Relaxed point defects in CdSi12O24 (Cm)

Each is one defect in a periodic cell, named by the atoms that it adds and removes. Nearby atoms may have rearranged, and its site needn't be the most stable one. Unless it was free, the lattice is the bulk crystal's, which may come from another functional.

One interstitial Cd atom (Cd3O48Si24, charge +2), loosely relaxed in r2SCAN:
75
Lattice="0.0001 0 10.0883 8.6652 -7.021 0.0001 8.6652 7.021 0.0001" pbc="T T T"
Cd 15.49 -1.247 0.59
Si 4.774 -0.058 1.255
Si 10.805 0.008 1.264
Si 3.667 -2.907 1.384
Si 9.566 -2.88 1.367
Si 9.515 2.843 1.393
Si 3.724 2.866 1.358
O 3.776 -1.299 1.471
O 9.833 1.267 1.499
O 9.976 -1.343 1.555
O 3.941 1.295 1.594
O 10.836 -3.845 1.74
O 10.805 3.734 1.739
O 6.058 -0.155 2.232
O 12.093 0.075 2.239
O 4.708 3.731 2.313
O 4.686 -3.588 2.43
O 8.407 -3.28 2.43
O 8.326 3.233 2.419
Cd 8.464 6.855 2.42
Si 6.609 -0.062 3.748
Cd 9.946 -5.37 3.837
Si 13.703 -2.849 3.848
Si 12.646 0.048 3.76
Si 7.86 -2.854 3.896
Si 7.826 2.846 3.91
Si 13.684 2.94 3.926
O 7.641 -1.276 4.021
O 13.585 -1.252 3.954
O 7.422 1.296 3.988
O 13.569 1.336 4.023
O 6.542 3.77 4.237
O 6.555 -3.702 4.26
O 12.635 -3.583 4.831
O 5.356 -0.165 4.758
O 11.394 -0.007 4.773
O 9.067 -3.325 4.908
O 9.018 3.154 4.943
O 12.675 3.649 4.956
Si 4.801 -0.047 6.269
Si 10.831 -0.039 6.283
Si 3.699 2.889 6.336
Si 9.546 -2.902 6.423
O 3.926 1.308 6.391
Si 9.543 2.827 6.432
Si 3.663 -2.891 6.458
O 9.906 -1.343 6.48
O 3.84 -1.294 6.587
O 9.955 1.271 6.584
O 10.825 -3.843 6.713
O 10.795 3.768 6.789
O 12.09 -0.137 7.307
O 6.046 0.01 7.295
O 4.675 3.667 7.374
O 4.666 -3.654 7.471
O 8.358 -3.221 7.451
O 8.327 3.139 7.454
Si 6.55 -0.026 8.826
Si 12.598 -0.017 8.825
Si 13.647 -2.953 8.888
Si 7.844 -2.878 8.945
Si 7.843 2.825 8.946
Si 13.702 2.865 8.955
O 7.478 -1.314 9.084
O 13.557 1.25 9.052
O 7.415 1.298 9.143
O 13.539 -1.339 9.164
O 6.573 -3.801 9.297
O 6.551 3.808 9.278
O 5.27 -0.03 9.811
O 11.336 -0.01 9.823
O 12.682 -3.735 9.911
O 9.054 -3.207 9.972
O 8.984 3.233 10.003
O 12.696 3.569 10

One interstitial Cd atom (Cd3O48Si24, charge +4), loosely relaxed in r2SCAN:
75
Lattice="0.0001 0 10.0883 8.6652 -7.021 0.0001 8.6652 7.021 0.0001" pbc="T T T"
O 8.863 3.279 0.009
O 12.706 3.492 0.057
Cd 9.023 5.655 0.73
Si 10.853 -0.037 1.292
Si 4.742 0.105 1.292
Si 3.596 -2.8 1.434
O 3.824 -1.216 1.385
Si 9.528 2.853 1.439
Si 9.489 -2.766 1.535
O 9.735 -1.184 1.518
O 3.745 1.382 1.486
O 10.2 1.422 1.471
Si 3.683 2.982 1.505
O 10.615 4.094 1.57
O 10.837 -3.599 1.837
O 12.08 -0.21 2.31
O 5.916 0.117 2.378
O 4.791 3.705 2.395
O 8.268 -3.184 2.461
O 8.395 3.114 2.53
O 13.021 3.473 2.608
Si 7.69 -2.871 3.947
Si 12.578 -0.076 3.852
Si 6.489 0.028 3.889
Si 5.116 4.134 3.943
Si 7.894 2.806 4.048
Si 13.532 2.895 4.028
O 7.341 -1.317 4.084
O 13.572 -1.314 4.135
O 13.359 1.302 4.063
O 6.431 -3.809 4.225
O 7.474 1.262 4.179
O 6.617 3.748 4.33
O 11.293 -0.165 4.832
O 12.721 -3.723 4.876
O 5.232 0.033 4.907
O 8.886 -3.206 4.994
O 9.114 3.146 5.038
O 12.645 3.624 5.147
Si 9.456 -2.879 6.431
Si 10.823 -0.067 6.367
Si 4.786 -0.024 6.449
Si 3.697 2.858 6.359
Si 9.584 2.82 6.543
Si 3.666 -2.898 6.634
O 10.756 -3.895 6.739
O 9.922 -1.378 6.713
O 9.989 1.258 6.679
O 3.884 -1.308 6.792
O 3.892 1.317 6.762
O 10.81 3.755 7.017
O 12.143 -0.103 7.337
O 6.106 0.002 7.389
O 13.124 -3.247 7.468
O 8.325 3.112 7.525
O 4.705 -3.683 7.626
O 8.447 -3.338 7.63
Cd 10.684 -4.24 8.904
Si 13.674 -2.94 8.942
Si 12.636 -0.102 8.85
Si 6.611 -0.038 8.916
Si 7.824 2.701 8.98
Si 7.799 -2.957 9.064
Si 13.702 2.821 9.092
O 7.317 -1.461 9.239
O 13.705 -1.325 9.153
O 7.71 1.113 9.184
O 13.636 1.163 9.208
O 6.415 3.447 9.29
O 6.626 -4.006 9.442
O 11.401 -0.185 9.861
O 5.349 0.202 9.889
O 12.519 -3.58 9.969
Cd 15.606 0.182 9.996
O 9.093 -3.279 10.07

One interstitial Si atom (Cd2O48Si25, charge +2), loosely relaxed in r2SCAN:
75
Lattice="0.0001 0 10.0883 8.6652 -7.021 0.0001 8.6652 7.021 0.0001" pbc="T T T"
O 8.886 -3.598 0.032
Si 10.708 -0.099 1.237
Cd 1.582 0.134 1.245
O 9.761 -1.415 1.344
Si 4.746 -0.043 1.36
Si 9.467 -2.976 1.486
Si 3.583 -2.872 1.47
O 3.844 1.302 1.517
Si 9.473 2.785 1.45
Si 3.687 2.93 1.45
O 3.605 -1.214 1.564
O 9.836 1.215 1.553
O 10.792 -3.834 1.813
O 10.748 3.713 1.83
O 11.923 -0.229 2.289
O 5.921 -0.115 2.43
O 4.668 -3.453 2.499
O 8.305 -3.252 2.547
O 8.283 3.129 2.476
O 4.675 3.624 2.491
Si 12.507 -0.046 3.787
Si 6.522 -0.043 3.932
O 13.371 1.309 3.894
Si 7.766 -2.922 4.039
Si 13.688 -2.9 3.994
Si 7.809 2.825 3.984
Si 13.611 2.895 3.953
O 13.438 -1.321 4.132
O 7.422 1.261 4.122
O 7.404 -1.358 4.195
O 6.483 -3.837 4.349
O 6.546 3.763 4.335
O 11.265 0.012 4.821
O 5.262 0.027 4.947
O 12.711 -3.737 4.999
O 9.012 3.144 5.003
O 12.616 3.614 5.007
O 8.976 -3.254 5.056
Si 10.797 -0.007 6.363
Si 9.535 -2.896 6.514
Si 4.741 -0.068 6.459
Si 9.467 2.803 6.509
Si 3.709 2.888 6.509
Si 12.249 4.106 6.495
O 3.717 -1.297 6.636
O 9.988 -1.374 6.665
O 9.822 1.234 6.665
O 10.794 -3.892 6.839
O 3.832 1.268 6.802
O 10.74 3.724 6.876
O 12.095 0.051 7.326
O 4.614 -3.606 7.523
O 6.001 -0.169 7.462
O 8.26 3.145 7.523
O 4.644 3.685 7.53
O 8.381 -3.234 7.594
Cd 1.75 0.969 8.158
Si 12.581 0.028 8.865
Si 7.793 -2.896 9.042
Si 13.68 -2.842 9.028
Si 6.604 -0.079 8.962
Si 7.794 2.84 9.03
Si 13.58 2.94 9.025
O 13.528 -1.25 9.132
O 7.406 1.278 9.197
O 13.435 1.354 9.193
O 7.613 -1.318 9.254
O 6.444 -3.684 9.361
O 6.516 3.753 9.389
O 11.279 -0.038 9.82
Si 8.451 -5.759 9.879
O 12.637 -3.584 10.038
O 5.33 -0.164 9.962
O 9 3.177 10.047
O 12.609 3.722 10.052

One interstitial Si atom (Cd2O48Si25, charge +4), loosely relaxed in r2SCAN:
75
Lattice="0.0001 0 10.0883 8.6652 -7.021 0.0001 8.6652 7.021 0.0001" pbc="T T T"
O 8.97 -3.199 0.008
Si 1.851 -1.13 0.912
Si 3.712 -2.906 1.339
O 3.618 -1.184 1.303
Si 10.882 0.012 1.309
Si 4.77 0.126 1.26
Si 9.475 2.887 1.392
Si 12.353 -4.001 1.455
Si 9.466 -2.758 1.465
O 9.85 -1.211 1.618
O 3.79 1.368 1.592
O 10.212 1.496 1.563
O 10.673 4.182 1.589
O 10.739 -3.807 1.796
Cd 9.843 -5.863 2.104
O 5.86 -0.208 2.349
O 12.118 -0.101 2.318
O 4.579 -3.516 2.471
O 8.367 -3.282 2.531
O 13.284 -3.272 2.507
O 8.344 3.197 2.451
Si 6.5 -0.069 3.855
Si 12.58 0.017 3.865
Si 7.761 2.859 3.94
Si 7.834 -2.847 4.016
Si 13.667 -2.839 4.035
O 7.271 1.328 3.985
O 13.477 1.353 4.013
Si 13.645 2.928 3.972
O 7.549 -1.262 4.054
O 13.468 -1.264 4.241
O 6.478 -3.667 4.302
O 6.556 3.845 4.28
O 11.278 0.119 4.818
O 5.246 -0.181 4.867
O 12.583 3.682 4.939
O 12.703 -3.702 4.997
O 8.999 -3.249 5.039
O 8.993 3.111 4.958
Si 4.727 -0.039 6.389
Si 10.781 0.015 6.353
Si 3.665 -2.921 6.456
Si 9.533 -2.861 6.518
Si 9.46 2.831 6.459
Si 3.665 2.853 6.498
O 9.88 -1.289 6.591
O 3.792 1.241 6.595
O 9.878 1.32 6.706
O 3.788 -1.336 6.765
O 10.731 3.854 6.845
O 10.821 -3.759 6.868
O 12.063 0.023 7.332
O 6.023 -0.029 7.351
O 8.341 3.333 7.521
O 13.263 3.264 7.454
O 4.715 3.523 7.525
O 8.333 -3.175 7.551
Cd 10.315 5.221 8.541
Si 6.594 0.015 8.85
Si 12.599 -0.037 8.845
Si 13.689 2.82 8.945
Si 13.674 -2.901 8.984
Si 7.808 -2.846 9.022
Si 7.785 2.869 8.969
O 13.544 -1.313 9.053
O 7.538 1.295 9.077
O 7.433 -1.289 9.223
O 13.492 1.267 9.184
O 6.494 -3.732 9.344
O 6.517 3.723 9.416
O 11.335 -0.083 9.863
O 5.3 0.135 9.855
O 12.611 3.637 9.938
O 12.631 -3.573 10.041
O 9.031 3.249 9.978

One interstitial Si atom (Cd2O48Si25, charge -2, atomic moments summing to 0.6 μB), loosely relaxed in r2SCAN:
75
Lattice="0.0001 0 10.0883 8.6652 -7.021 0.0001 8.6652 7.021 0.0001" pbc="T T T"
Si 10.706 0.176 1.232
Si 4.75 0.043 1.294
Si 9.562 -2.748 1.37
O 9.879 1.483 1.426
Si 3.726 2.967 1.366
Si 9.4 3.24 1.43
Si 3.748 -2.858 1.464
O 9.809 -1.166 1.503
O 3.856 1.368 1.48
O 3.842 -1.245 1.58
O 10.889 -3.594 1.704
Si 8.523 5.539 1.723
O 11.017 3.557 1.881
O 12 0.051 2.232
O 6.002 0.075 2.325
O 4.907 -3.469 2.439
O 8.399 -3.185 2.405
O 8.066 2.707 2.376
O 4.736 3.655 2.413
Cd 1.267 -0.298 3.643
Si 12.595 0.053 3.72
Si 5.123 -4.075 3.915
Si 7.902 -2.878 3.902
Si 13.713 -2.835 3.902
Si 6.487 -0.063 3.858
Si 7.73 2.743 3.92
O 7.467 -1.33 4.02
O 13.523 -1.239 3.973
O 13.482 1.37 3.98
O 6.675 -3.843 4.302
O 6.531 3.759 4.336
O 7.244 1.25 4.376
O 5.198 -0.286 4.803
O 11.368 0.023 4.783
O 9.024 3.091 4.836
O 12.649 -3.529 4.919
O 9.119 -3.14 4.923
O 4.172 -3.3 4.965
Si 4.693 -0.079 6.32
Si 10.845 0.015 6.306
Si 9.496 2.799 6.343
Si 3.668 -2.899 6.443
Si 9.596 -2.88 6.436
Si 3.705 2.914 6.401
O 9.821 1.225 6.54
O 3.975 1.339 6.495
O 10.049 -1.344 6.617
O 3.714 -1.306 6.67
O 10.825 3.64 6.669
O 10.83 -3.843 6.788
O 5.969 -0.131 7.317
O 12.111 0.136 7.303
O 8.368 -3.157 7.438
O 8.314 3.189 7.355
O 4.671 3.701 7.427
O 4.66 -3.627 7.494
Si 6.548 -0.001 8.819
Si 12.6 0.062 8.849
Si 7.877 -2.832 8.94
Si 13.739 -2.831 8.915
Si 7.878 2.886 8.889
Si 5.046 -4.073 8.996
O 13.525 -1.241 9.027
O 7.394 1.34 8.975
O 7.504 -1.269 9.089
O 13.493 1.364 9.165
O 6.601 3.826 9.209
O 6.603 -3.755 9.264
Cd 0.94 -0.142 9.8
O 11.312 -0.005 9.806
O 5.326 -0.01 9.873
O 9.108 3.136 9.854
O 12.766 -3.584 9.96
O 4.137 -3.246 10.025
O 9.074 -3.136 9.969

One interstitial Si atom (Cd2O48Si25, charge +1, atomic moments summing to 0.3 μB), loosely relaxed in r2SCAN:
75
Lattice="0.0001 0 10.0883 8.6652 -7.021 0.0001 8.6652 7.021 0.0001" pbc="T T T"
O 12.639 -3.589 0
O 9.023 -3.196 0.001
O 12.653 3.664 0.005
Cd 1.368 -0.484 0.808
Si 4.742 0.012 1.345
Si 10.799 0 1.353
Si 3.622 -2.879 1.493
Si 9.503 -2.845 1.497
Si 3.649 2.928 1.496
Si 9.487 2.86 1.473
O 9.859 -1.276 1.61
O 3.734 -1.249 1.596
O 3.823 1.316 1.573
O 9.945 1.332 1.653
O 10.722 3.872 1.786
O 10.786 -3.754 1.866
O 5.986 -0.038 2.361
O 12.066 -0.05 2.352
O 4.591 -3.598 2.544
O 8.302 -3.17 2.518
O 8.294 3.182 2.5
O 4.665 3.635 2.526
Si 6.529 -0.006 3.886
Si 12.551 -0.009 3.891
Si 7.799 -2.865 4.015
Si 13.672 -2.897 4.027
Si 7.805 2.872 4.004
Si 13.642 2.892 4.024
O 7.398 1.314 4.144
O 13.454 1.302 4.128
O 7.428 -1.298 4.179
O 13.429 -1.321 4.205
O 6.507 -3.767 4.338
O 6.547 3.809 4.355
O 5.233 -0.008 4.868
O 11.255 0.028 4.86
O 12.712 -3.731 5.035
O 8.988 -3.214 5.043
O 9.014 3.187 5.022
O 12.656 3.653 5.056
Si 4.725 -0.033 6.388
Si 10.744 0.002 6.392
Si 3.618 -2.906 6.547
Si 9.496 -2.884 6.533
Si 9.467 2.838 6.529
Si 3.655 2.88 6.534
O 3.709 -1.275 6.652
O 9.898 -1.333 6.678
O 3.762 1.249 6.7
O 9.79 1.266 6.672
O 10.779 -3.819 6.857
O 10.766 3.726 6.901
O 5.976 -0.066 7.392
O 12.024 0.056 7.376
O 8.268 3.204 7.541
O 4.655 -3.56 7.584
O 8.316 -3.224 7.571
O 4.652 3.592 7.571
Cd 1.732 0.197 7.796
Si 6.542 -0.025 8.911
Si 12.571 0.029 8.894
Si 7.781 2.871 9.039
Si 7.828 -2.867 9.064
Si 13.655 -2.873 9.054
O 13.479 -1.281 9.111
Si 13.665 2.922 9.068
O 7.483 -1.291 9.173
Si 16.938 0.148 9.169
O 7.388 1.309 9.157
O 13.481 1.331 9.156
O 6.518 -3.727 9.431
O 6.51 3.779 9.419
O 5.263 -0.054 9.912
O 11.316 0.016 9.913
O 8.994 3.162 10.061

One interstitial Si atom (Cd2O48Si25, charge +3, atomic moments summing to 0.5 μB), loosely relaxed in r2SCAN:
75
Lattice="0.0001 0 10.0883 8.6652 -7.021 0.0001 8.6652 7.021 0.0001" pbc="T T T"
Si 1.75 -1.09 1.044
Si 3.709 -2.882 1.339
Si 10.858 -0.011 1.291
Si 4.732 0.116 1.271
Si 9.476 -2.774 1.439
O 3.592 -1.18 1.365
Si 9.494 2.873 1.375
Si 12.321 -4.007 1.459
O 9.8 -1.199 1.583
O 3.793 1.375 1.594
O 10.193 1.462 1.555
O 10.701 4.102 1.572
O 10.759 -3.727 1.823
O 5.862 -0.204 2.337
O 12.103 -0.134 2.297
O 8.371 3.198 2.447
O 4.584 -3.496 2.474
O 8.316 -3.212 2.479
O 4.65 3.728 2.486
Cd 9.779 -5.973 2.876
Si 6.491 -0.05 3.84
Si 12.59 0.013 3.831
Si 7.784 2.868 3.93
Si 7.825 -2.827 3.976
Si 13.688 -2.848 4.004
O 7.27 1.343 3.969
O 13.5 1.344 3.953
Si 13.651 2.926 3.954
O 7.526 -1.246 4.087
O 13.465 -1.273 4.222
O 6.485 -3.668 4.292
O 6.583 3.866 4.265
O 11.307 0.153 4.803
O 5.234 -0.144 4.852
O 9.007 -3.238 4.984
O 9.008 3.105 4.959
O 4.08 3.305 4.986
O 12.592 3.642 4.953
Si 10.8 0.029 6.332
Si 4.713 -0.035 6.374
Si 3.65 -2.943 6.463
Si 9.537 -2.849 6.466
O 9.9 -1.282 6.533
Si 3.67 2.849 6.479
Si 9.466 2.838 6.471
O 3.757 1.233 6.58
O 3.792 -1.346 6.732
O 9.895 1.321 6.701
O 10.824 -3.748 6.814
O 10.727 3.852 6.857
O 12.075 0.017 7.32
O 5.993 -0.002 7.351
O 8.344 -3.157 7.504
O 8.294 3.264 7.497
O 13.27 3.264 7.46
O 4.705 3.506 7.526
Cd 10.465 5.514 8.546
Si 12.599 -0.043 8.84
Si 6.557 -0.002 8.857
Si 13.711 2.821 8.948
Si 7.83 -2.862 8.991
Si 13.668 -2.916 8.989
O 13.54 -1.323 9.039
Si 7.778 2.849 8.97
O 7.495 1.276 9.112
O 7.396 -1.318 9.182
O 13.476 1.268 9.188
O 6.546 -3.795 9.299
O 6.514 3.719 9.407
O 11.33 -0.101 9.847
O 5.263 0.079 9.861
O 12.629 -3.585 10.039
O 9.008 -3.177 10.046
O 9.022 3.211 9.969
O 12.694 3.672 9.95

One interstitial Si atom (Cd2O48Si25, charge -1, atomic moments summing to 0.3 μB), loosely relaxed in r2SCAN:
75
Lattice="0.0001 0 10.0883 8.6652 -7.021 0.0001 8.6652 7.021 0.0001" pbc="T T T"
Si 4.727 0.024 1.293
Si 10.702 0.185 1.253
Si 8.985 5.726 1.261
Si 9.563 -2.74 1.409
O 9.829 1.478 1.429
Si 3.717 2.932 1.387
Si 9.499 3.216 1.367
Si 3.781 -2.898 1.518
O 9.82 -1.158 1.547
O 3.794 1.325 1.498
O 3.851 -1.282 1.611
O 10.893 -3.592 1.731
O 11.048 3.518 1.973
O 6.005 0.084 2.289
O 11.993 0.123 2.257
O 8.405 -3.177 2.449
O 8.182 3.017 2.383
O 4.755 3.589 2.43
O 4.936 -3.498 2.491
Si 12.594 0.047 3.743
Cd 0.707 -0.486 3.795
Si 6.514 -0.018 3.819
Si 7.894 -2.864 3.942
Si 13.722 -2.853 3.905
O 13.531 -1.256 3.918
Si 7.796 2.815 3.906
Si 5.139 -4.101 3.972
O 7.426 -1.324 4.045
O 13.501 1.344 4.045
O 7.36 1.282 4.223
O 6.563 3.791 4.319
O 6.69 -3.855 4.354
O 5.218 -0.119 4.782
O 11.375 -0.04 4.806
O 12.681 -3.538 4.944
O 9.057 3.156 4.862
O 4.169 -3.324 5.003
O 9.113 -3.12 4.964
Si 4.706 -0.028 6.308
Si 10.841 0.01 6.326
Si 9.516 2.831 6.37
Si 3.714 2.938 6.433
Si 3.678 -2.878 6.472
Si 9.579 -2.848 6.479
O 3.905 1.346 6.522
O 9.869 1.266 6.532
O 3.728 -1.271 6.604
O 9.974 -1.3 6.663
O 10.827 3.69 6.734
O 10.847 -3.776 6.819
O 5.967 -0.093 7.313
O 12.107 0.085 7.324
O 8.29 3.169 7.355
O 4.67 -3.56 7.547
O 8.369 -3.185 7.486
O 4.713 3.679 7.458
Si 6.518 -0.009 8.83
Cd 9.28 6.51 8.799
Si 12.599 0.041 8.867
Si 7.868 2.857 8.889
Si 5.052 -4.09 9.025
Si 13.749 -2.853 8.954
Si 7.864 -2.843 8.98
O 7.378 1.321 9.014
O 7.449 -1.291 9.107
O 13.518 -1.266 9.084
O 13.508 1.342 9.135
O 6.608 -3.789 9.316
O 6.62 3.821 9.262
O 11.316 0.014 9.835
O 9.134 3.112 9.815
O 5.268 -0.012 9.857
O 12.775 -3.635 9.979
O 9.07 -3.125 10.008
O 4.124 -3.315 10.081

One interstitial Si atom (Cd2O48Si25, charge -3, atomic moments summing to 0.3 μB), loosely relaxed in r2SCAN:
75
Lattice="0.0001 0 10.0883 8.6652 -7.021 0.0001 8.6652 7.021 0.0001" pbc="T T T"
Si 10.711 0.162 1.225
Si 4.754 0.06 1.286
Si 9.559 -2.749 1.376
O 3.867 1.395 1.411
O 9.917 1.487 1.382
Si 3.727 2.994 1.354
Si 9.388 3.273 1.429
Si 3.744 -2.838 1.461
O 9.789 -1.164 1.513
O 3.86 -1.229 1.59
O 10.893 -3.577 1.724
Si 8.574 5.547 1.76
O 11.027 3.551 1.871
O 11.996 0.017 2.238
O 5.993 0.117 2.335
O 4.907 -3.461 2.433
O 8.389 -3.187 2.402
O 8.092 2.624 2.374
O 4.744 3.654 2.41
Cd 1.272 -0.284 3.706
Si 12.596 0.04 3.724
Si 5.113 -4.073 3.908
Si 7.89 -2.878 3.899
Si 13.735 -2.842 3.898
Si 6.483 -0.047 3.864
Si 7.752 2.732 3.913
O 7.447 -1.331 4.001
O 13.521 -1.248 3.996
O 13.464 1.373 3.972
O 6.665 -3.843 4.301
O 6.544 3.735 4.339
O 7.263 1.242 4.402
O 5.196 -0.272 4.813
O 11.368 0.016 4.789
O 9.048 3.075 4.831
O 12.67 -3.553 4.911
O 9.112 -3.114 4.919
O 4.166 -3.295 4.962
Si 4.701 -0.079 6.334
Si 10.849 0.011 6.314
Si 9.501 2.796 6.345
Si 3.672 -2.899 6.447
Si 9.599 -2.886 6.433
Si 3.718 2.918 6.4
O 9.819 1.217 6.544
O 10.055 -1.35 6.628
O 4.022 1.353 6.56
O 3.73 -1.31 6.694
O 10.839 3.619 6.689
O 10.837 -3.847 6.769
O 5.995 -0.162 7.314
O 12.115 0.143 7.308
O 8.306 3.176 7.345
O 8.371 -3.162 7.435
O 4.656 3.754 7.417
O 4.678 -3.634 7.484
Si 6.574 -0.018 8.816
Si 7.887 -2.852 8.941
Si 13.746 -2.803 8.908
Si 12.613 0.062 8.854
Si 7.885 2.876 8.884
Si 5.043 -4.059 8.999
O 13.589 -1.205 9.009
O 7.431 1.316 8.965
O 7.531 -1.284 9.094
O 13.449 1.39 9.201
O 6.582 3.772 9.208
O 6.602 -3.755 9.273
Cd 0.475 -0.134 9.704
O 11.327 -0.078 9.809
O 9.114 3.138 9.844
O 5.355 -0.026 9.874
O 12.733 -3.506 9.954
O 4.147 -3.201 10.015
O 9.086 -3.144 9.972

One interstitial O atom (Cd2O49Si24, charge +2), loosely relaxed in r2SCAN:
75
Lattice="0.0001 0 10.0883 8.6652 -7.021 0.0001 8.6652 7.021 0.0001" pbc="T T T"
Si 3.657 -2.915 1.221
Si 4.748 0.002 1.235
Si 10.818 -0.019 1.215
Si 9.489 2.805 1.307
Si 3.649 2.9 1.349
Si 9.458 -2.877 1.358
O 3.797 -1.306 1.395
O 9.829 1.239 1.453
O 10.047 -1.405 1.573
O 3.806 1.292 1.629
O 10.68 -3.985 1.676
O 10.8 3.73 1.715
O 6.007 -0.056 2.235
O 12.094 0.127 2.191
O 4.646 -3.618 2.285
O 8.312 -3.276 2.419
O 13.169 -3.247 2.372
O 8.344 3.194 2.373
Cd 1.463 1.159 2.692
O 0.803 -0.465 3.569
Si 6.59 -0.023 3.749
Si 12.569 0.094 3.737
Si 7.756 2.893 3.841
Si 13.593 2.999 3.819
Si 7.801 -2.834 3.899
Si 13.62 -2.779 3.866
Cd 10.544 4.896 3.879
O 7.629 -1.233 3.952
O 13.507 -1.186 3.992
O 7.386 1.344 4.037
O 13.416 1.433 4.063
O 6.482 3.811 4.132
O 6.391 -3.538 4.243
O 5.324 -0.169 4.742
O 11.259 0.056 4.682
O 12.457 3.816 4.745
O 12.615 -3.518 4.891
O 8.941 -3.328 4.92
O 8.996 3.272 4.859
Si 4.721 0.004 6.235
Si 10.707 -0.01 6.199
O 3.78 1.299 6.302
Si 3.611 -2.87 6.379
Si 9.471 -2.885 6.389
O 9.78 -1.305 6.391
Si 3.627 2.903 6.358
Si 9.446 2.861 6.391
O 3.792 -1.287 6.536
O 9.811 1.306 6.486
O 10.736 3.797 6.672
O 10.778 -3.749 6.755
O 11.952 -0.07 7.222
O 4.632 -3.705 7.286
O 5.938 0.083 7.284
O 8.286 -3.165 7.438
O 8.259 3.223 7.402
O 4.667 3.514 7.425
Si 12.531 -0.06 8.727
Si 6.506 0.05 8.791
Si 13.63 2.831 8.81
Si 7.738 -2.853 8.91
Si 13.642 -2.95 8.902
O 13.442 1.25 8.938
Si 7.8 2.86 8.909
O 13.431 -1.365 8.993
O 7.508 1.279 9.033
O 7.307 -1.31 9.079
O 6.466 -3.793 9.212
O 6.491 3.705 9.307
O 11.286 -0.042 9.766
O 5.243 0.162 9.81
O 12.593 3.604 9.814
O 12.616 -3.697 9.935
O 9.02 3.205 9.917
O 8.928 -3.155 9.969

One interstitial O atom (Cd2O49Si24, charge -2), loosely relaxed in r2SCAN:
75
Lattice="0.0001 0 10.0883 8.6652 -7.021 0.0001 8.6652 7.021 0.0001" pbc="T T T"
O 4.092 3.17 0.075
O 10.409 -4.524 1.099
Si 4.706 0.026 1.305
Si 10.649 -0.007 1.264
Si 9.777 -2.935 1.415
O 3.996 -1.426 1.403
Si 9.482 2.922 1.416
Si 12.333 4.037 1.372
Si 12.04 -4.203 1.545
O 9.618 -1.19 1.464
O 9.824 1.366 1.511
O 3.667 1.139 1.724
O 10.784 3.815 1.761
O 11.326 -2.75 2.111
O 6.035 -0.036 2.246
O 11.94 0.102 2.252
O 13.281 3.245 2.412
Cd 8.871 -6.811 2.504
O 8.525 -3.287 2.459
O 8.291 3.248 2.456
O 4.742 3.131 2.577
Si 12.587 -0.111 3.703
O 13.519 -1.415 3.775
Si 6.594 -0.044 3.752
Si 7.892 -2.931 3.865
Si 7.798 2.846 3.94
Si 13.718 2.773 3.889
Si 4.971 3.989 3.895
O 7.465 -1.369 4.019
O 13.516 1.183 4.043
O 7.512 1.253 4.027
O 6.586 -3.855 4.147
O 6.507 3.691 4.384
O 11.396 -0.178 4.806
O 5.342 -0.027 4.782
O 9.024 3.173 4.947
O 8.971 -3.25 5.022
O 12.774 3.548 4.957
O 12.621 -3.486 5.083
Si 10.823 -0.078 6.305
Si 4.726 0.021 6.269
Si 3.748 -2.963 6.444
O 3.675 1.237 6.374
Si 9.57 2.837 6.421
Si 9.444 -2.879 6.506
O 9.979 1.279 6.505
Si 3.575 2.852 6.484
O 3.982 -1.377 6.577
O 9.836 -1.309 6.605
O 10.858 3.754 6.738
O 10.726 -3.781 6.883
O 12.064 -0.082 7.336
O 5.918 0.251 7.332
O 4.684 -3.757 7.493
O 8.219 -3.16 7.507
O 8.401 3.154 7.479
O 4.589 3.399 7.607
Si 12.556 -0.099 8.881
Si 6.459 0.103 8.853
Si 7.766 -2.82 9.032
O 7.161 -1.318 9.036
Si 13.699 2.76 8.995
Si 7.84 2.87 8.967
O 13.568 1.153 9.082
O 7.523 1.289 9.111
Si 4.939 3.958 9.091
O 13.352 -1.463 9.152
O 6.538 3.754 9.263
O 6.529 -3.823 9.391
Cd 1.112 0.593 9.603
O 11.267 0.038 9.836
O 5.22 0.241 9.867
O 9.005 -2.965 9.986
O 8.997 3.278 10.009
O 12.609 3.428 9.988

One interstitial O atom (Cd2O49Si24, charge -1, atomic moments summing to 0.5 μB), loosely relaxed in r2SCAN:
75
Lattice="0.0001 0 10.0883 8.6652 -7.021 0.0001 8.6652 7.021 0.0001" pbc="T T T"
Si 4.743 -0.012 1.239
Si 9.796 -2.802 1.337
Si 10.627 0.046 1.302
O 10.415 -4.489 1.433
Si 12.08 -4.159 1.366
O 11.456 -2.543 1.444
Si 9.486 2.974 1.435
Si 12.369 4.016 1.417
O 4.064 -1.451 1.541
O 9.538 -1.101 1.478
Cd 16.029 -0.895 1.514
Cd 1.176 0.458 1.524
O 3.621 1.096 1.468
O 9.79 1.421 1.534
O 10.8 3.854 1.766
O 6.028 0.136 2.214
O 8.574 -3.171 2.424
O 11.865 0.15 2.35
O 13.28 3.149 2.423
O 4.595 3.099 2.535
O 8.303 3.348 2.483
O 13.469 -1.482 3.722
Si 12.594 -0.129 3.743
Si 6.578 0.016 3.721
Si 7.896 -2.891 3.824
Si 13.787 2.707 3.89
Si 7.807 2.839 3.942
Si 4.909 3.928 3.858
O 7.316 -1.384 3.981
O 7.603 1.237 3.992
O 6.672 -3.935 4.072
O 13.597 1.112 4.065
O 6.443 3.609 4.314
O 5.33 0.128 4.753
O 11.462 -0.229 4.893
O 12.547 -3.578 5.01
O 8.998 -3.126 4.982
O 8.987 3.219 4.977
O 12.877 3.499 4.97
Si 4.789 0.039 6.269
Si 3.81 -2.968 6.427
Si 10.853 -0.071 6.37
Si 9.604 2.846 6.418
Si 9.459 -2.865 6.494
O 4.04 -1.373 6.507
O 3.751 1.251 6.517
O 9.982 1.281 6.479
Si 3.568 2.861 6.474
O 9.892 -1.318 6.701
O 10.909 3.758 6.688
O 10.699 -3.838 6.846
O 6.035 0.185 7.288
O 12.077 -0.005 7.415
O 4.718 -3.729 7.523
O 8.224 -3.192 7.472
O 8.473 3.171 7.511
O 4.578 3.598 7.489
Si 6.544 0.075 8.824
Si 13.612 -3.009 9.012
Si 7.84 -2.809 9.003
O 7.399 -1.257 9.018
Si 12.568 -0.041 8.956
Si 13.738 2.803 9.025
Si 7.841 2.92 8.97
O 13.621 1.19 9.143
O 13.315 -1.436 9.241
O 7.462 1.362 9.153
O 6.557 3.864 9.172
O 6.564 -3.741 9.413
O 5.262 0.018 9.795
O 9.11 -3.031 9.924
O 11.282 0.148 9.899
O 4.185 3.002 9.983
O 8.956 3.364 10.049
O 12.643 3.481 10.007
